Relaxed structures from a DFT study of W at the Σ3 (111)[1-10] symmetric tilt grain boundary (coherent twin) in fcc Cu

They can include metastable forms and reference structures, such as a clean host or a free molecule. Learned potentials proposed many of the starting structures, and made any amorphous part.

A bicrystal and its third vector (Cu143W), relaxed in r2SCAN:
144
Lattice="7.5851 -4.3793 0 7.5851 4.3793 0 0.0001 -0.0001 24.799" pbc="T T T"
Cu 5.042 -2.18 0.001
Cu 10.097 -2.181 0
Cu 1.248 0.01 0
Cu 3.775 0.01 0
Cu 6.305 0.008 0.001
Cu 8.833 0.011 0.001
Cu 11.36 0.011 0.001
Cu 13.889 0.008 0.001
Cu 7.566 2.2 0.001
Cu 6.307 -2.911 2.067
Cu 8.833 -2.91 2.066
Cu 2.512 -0.721 2.066
Cu 5.039 -0.72 2.065
Cu 7.571 -0.722 2.067
Cu 10.097 -0.722 2.065
Cu 12.624 -0.722 2.067
Cu 3.777 1.469 2.066
Cu 6.303 1.468 2.067
Cu 8.833 1.471 2.067
Cu 11.361 1.471 2.067
Cu 7.571 3.66 2.065
Cu 7.569 -3.639 4.129
Cu 3.777 -1.453 4.129
Cu 8.833 -1.451 4.129
Cu 11.365 -1.451 4.129
Cu 6.3 -1.448 4.122
Cu 2.514 0.739 4.121
Cu 5.043 0.74 4.129
Cu 7.57 0.739 4.128
Cu 10.099 0.732 4.122
Cu 12.627 0.739 4.128
Cu 6.312 2.932 4.122
Cu 8.835 2.927 4.129
Cu 5.039 -2.18 6.195
Cu 7.559 -2.174 6.181
Cu 10.1 -2.181 6.181
Cu 1.25 0.008 6.181
Cu 3.78 0.008 6.181
Cu 6.304 0.011 6.195
Cu 8.835 0.004 6.195
Cu 11.365 0.004 6.195
Cu 13.896 0.011 6.195
Cu 5.056 2.205 6.181
Cu 7.576 2.199 6.195
Cu 10.1 2.183 6.181
Cu 8.819 -2.902 8.229
Cu 2.516 -0.743 8.229
Cu 3.798 1.477 8.229
Cu 6.299 -2.906 8.259
Cu 5.04 -0.72 8.262
Cu 7.562 -0.717 8.259
Cu 10.101 -0.728 8.262
Cu 12.64 -0.717 8.259
Cu 6.318 1.473 8.259
Cu 8.838 1.455 8.259
Cu 11.365 1.456 8.259
Cu 7.577 3.659 8.262
Cu 7.538 -3.641 10.333
Cu 3.798 -1.484 10.333
Cu 6.308 -1.452 10.333
Cu 8.819 -1.423 10.333
Cu 11.385 -1.423 10.333
W 2.517 0.737 10.337
Cu 5.081 0.738 10.333
Cu 7.574 0.737 10.332
Cu 10.102 0.735 10.333
Cu 12.63 0.737 10.332
Cu 6.311 2.927 10.333
Cu 8.821 2.895 10.333
Cu 5.054 -2.188 12.411
Cu 7.577 -2.185 12.413
Cu 10.103 -2.162 12.441
Cu 1.235 -0.004 12.441
Cu 3.8 -0.004 12.441
Cu 6.318 0.002 12.411
Cu 8.838 0.016 12.411
Cu 11.367 0.016 12.411
Cu 13.887 0.002 12.411
Cu 5.043 2.194 12.414
Cu 7.566 2.191 12.411
Cu 10.102 2.2 12.414
Cu 7.566 -3.64 14.496
Cu 3.783 -1.46 14.496
Cu 6.305 -1.451 14.478
Cu 8.832 -1.448 14.496
Cu 11.372 -1.448 14.496
Cu 2.517 0.737 14.494
Cu 5.053 0.739 14.496
Cu 7.573 0.737 14.476
Cu 10.102 0.732 14.478
Cu 12.63 0.737 14.476
Cu 6.313 2.929 14.478
Cu 8.836 2.919 14.496
Cu 6.303 -2.908 16.546
Cu 7.566 -0.72 16.546
Cu 10.101 -0.726 16.55
Cu 12.635 -0.72 16.546
Cu 6.314 1.471 16.546
Cu 8.837 1.46 16.546
Cu 11.364 1.46 16.546
Cu 8.836 -2.911 16.551
Cu 2.516 -0.724 16.551
Cu 5.041 -0.721 16.55
Cu 3.781 1.468 16.551
Cu 7.575 3.658 16.55
Cu 5.039 -2.181 18.61
Cu 7.57 -2.181 18.609
Cu 10.1 -2.182 18.612
Cu 1.25 0.008 18.612
Cu 3.779 0.008 18.612
Cu 6.305 0.011 18.61
Cu 8.834 0.004 18.61
Cu 11.365 0.004 18.61
Cu 13.895 0.011 18.61
Cu 5.044 2.198 18.609
Cu 7.575 2.198 18.61
Cu 10.1 2.197 18.609
Cu 7.571 -3.64 20.673
Cu 3.777 -1.451 20.673
Cu 6.305 -1.45 20.673
Cu 8.834 -1.452 20.673
Cu 11.363 -1.452 20.673
Cu 2.513 0.739 20.668
Cu 5.041 0.739 20.673
Cu 7.57 0.739 20.669
Cu 10.098 0.737 20.673
Cu 12.627 0.739 20.669
Cu 6.307 2.929 20.673
Cu 8.835 2.928 20.673
Cu 6.305 -2.913 22.732
Cu 8.835 -2.911 22.732
Cu 2.512 -0.718 22.731
Cu 5.04 -0.72 22.733
Cu 7.572 -0.719 22.733
Cu 10.098 -0.722 22.734
Cu 12.623 -0.719 22.732
Cu 3.775 1.468 22.732
Cu 6.305 1.466 22.732
Cu 8.831 1.47 22.733
Cu 11.364 1.471 22.733
Cu 7.57 3.659 22.733
Cu 7.569 -2.181 24.795
Cu 5.04 2.199 24.795
Cu 10.097 2.2 24.795

A bicrystal and its third vector (Cu71W), relaxed in r2SCAN:
72
Lattice="5.0567 4.3793 -0.0039 -2.5284 4.3793 0.0016 -0.0179 -0.0015 24.859" pbc="T T T"
Cu 1.257 4.394 -0.004
Cu 3.784 4.395 -0.004
Cu 1.252 1.47 2.059
Cu -0.007 3.663 2.059
Cu 2.52 3.659 2.065
Cu 1.254 5.851 2.062
Cu 3.783 5.852 2.064
Cu 2.514 8.035 2.057
Cu -0.014 0.729 4.121
Cu -1.275 2.93 4.117
Cu 1.253 2.924 4.123
Cu -0.012 5.115 4.125
Cu 2.517 5.115 4.126
Cu 1.254 7.302 4.134
Cu -0.021 2.185 6.166
Cu 2.517 2.193 6.19
Cu -1.278 4.38 6.184
Cu 1.255 4.378 6.186
Cu 3.778 4.378 6.201
Cu 2.526 6.575 6.187
Cu 1.238 1.458 8.235
Cu -0.016 3.63 8.234
Cu 1.267 5.843 8.243
Cu 2.517 3.642 8.276
Cu 3.778 5.829 8.264
Cu 2.519 8.028 8.269
Cu -0.032 0.729 10.358
Cu -1.296 2.888 10.359
Cu 1.249 2.912 10.356
W -0.014 5.103 10.36
Cu 2.532 5.097 10.358
Cu 1.27 7.316 10.361
Cu -0.018 2.182 12.45
Cu 2.513 2.196 12.481
Cu -1.297 4.36 12.475
Cu 1.259 4.364 12.48
Cu 3.777 4.376 12.452
Cu 2.509 6.556 12.453
Cu -0.026 0.729 14.536
Cu -1.287 2.906 14.541
Cu -0.023 5.103 14.536
Cu 2.515 5.103 14.534
Cu 1.248 7.304 14.535
Cu 1.242 2.915 14.55
Cu 1.236 1.454 16.597
Cu 2.504 3.649 16.6
Cu -0.028 3.651 16.603
Cu 1.241 5.839 16.591
Cu 3.766 5.837 16.605
Cu 2.505 8.03 16.598
Cu -0.029 2.194 18.662
Cu 2.497 2.191 18.658
Cu -1.295 4.382 18.668
Cu 1.236 4.384 18.661
Cu 3.762 4.379 18.66
Cu 2.498 6.574 18.662
Cu -0.037 0.735 20.726
Cu -1.3 2.926 20.734
Cu 1.227 2.925 20.725
Cu -0.035 5.114 20.726
Cu 2.493 5.115 20.72
Cu 1.228 7.303 20.726
Cu 1.22 1.466 22.785
Cu -0.04 3.659 22.789
Cu 2.487 3.661 22.783
Cu 1.226 5.845 22.784
Cu 3.752 5.847 22.786
Cu 2.485 8.037 22.788
Cu 2.502 2.203 24.849
Cu -0.026 2.203 24.853
Cu -1.292 4.392 24.856
Cu 2.502 6.58 24.851

A bicrystal and its third vector (Cu35W), relaxed in r2SCAN:
36
Lattice="3.7926 2.1896 -0.0002 -3.7926 2.1896 0 -0.0007 -0.0007 24.9615" pbc="T T T"
Cu -1.273 1.463 2.05
Cu 1.253 1.468 2.05
Cu -0.006 3.658 2.05
Cu -0.008 0.737 4.117
Cu -1.273 2.926 4.101
Cu 1.256 2.926 4.117
Cu -2.535 2.197 6.174
Cu -0.01 2.197 6.173
Cu 2.52 2.195 6.173
Cu -1.272 1.461 8.247
Cu 1.251 1.47 8.247
Cu -0.002 3.659 8.247
Cu -0.009 0.737 10.404
W -1.273 2.927 10.4
Cu 1.255 2.927 10.404
Cu -2.544 2.192 12.558
Cu -0.003 2.192 12.558
Cu 2.519 2.203 12.558
Cu -0.01 0.736 14.644
Cu -1.274 2.925 14.616
Cu 1.254 2.925 14.644
Cu -1.274 1.469 16.695
Cu 1.258 1.463 16.695
Cu -0.014 3.653 16.695
Cu -2.543 2.193 18.757
Cu -0.008 2.193 18.757
Cu 2.518 2.199 18.757
Cu -0.011 0.735 20.82
Cu -1.275 2.925 20.815
Cu 1.253 2.925 20.82
Cu -1.275 1.464 22.879
Cu 1.253 1.466 22.879
Cu -0.01 3.655 22.879
Cu -2.537 2.196 24.945
Cu -0.011 2.196 24.945
Cu 2.519 2.194 24.945
